Relaxed structures: Pca21 HfO2(100) on Fm-3m BaTe(100)

1 cell of HfO2(100) on 1 of BaTe(100), with [001] along [011]; the film is strained by −1.0% and −1.5% in the plane and +1.1% along its normal. The learned potential PET-MAD placed the film on the substrate, for up to three pairs of terminations. DFT then relaxed up to 6 Å on each side of the interface, with the rest of the substrate held and the rest of the film rigid, and the same atoms of each slab alone.

The strained slab of Pca21 HfO2(100) alone (14 Hf and 28 O atoms), relaxed in r2SCAN+rVV10:
42
Lattice="4.9642 0 0 0 4.9642 0 0 0 32" pbc="T T F"
O 3.774 1.314 6.98
O 1.091 3.734 7.178
Hf 2.503 2.493 7.921
Hf 4.917 0.101 8.12
O 3.363 4.005 8.808
O 1.271 1.404 9.07
O 3.744 1.426 9.59
O 0.798 4.042 9.951
Hf 2.495 0.114 10.537
Hf 4.956 2.459 10.87
O 3.205 3.434 11.434
O 1.254 1.103 11.875
O 3.73 1.088 12.17
O 0.683 3.412 12.669
Hf 2.494 2.447 13.186
Hf 0.015 0.147 13.537
O 3.16 4.139 14.056
O 1.26 1.5 14.599
O 3.741 1.502 14.764
O 0.679 4.139 15.307
Hf 2.498 0.147 15.825
Hf 0.013 2.447 16.178
O 3.167 3.413 16.694
O 1.258 1.084 17.238
O 3.74 1.084 17.404
O 0.683 3.412 17.949
Hf 2.494 2.447 18.465
Hf 0.015 0.147 18.816
O 3.16 4.139 19.335
O 1.252 1.497 19.834
O 3.737 1.485 20.127
O 0.727 4.112 20.566
Hf 2.469 0.133 21.135
Hf 0.008 2.474 21.466
O 3.291 3.523 22.066
O 1.258 1.166 22.416
O 3.743 1.187 22.932
O 0.877 3.544 23.202
Hf 2.432 2.49 23.888
Hf 0.008 0.095 24.084
O 3.571 3.821 24.845
O 1.281 1.277 25.028
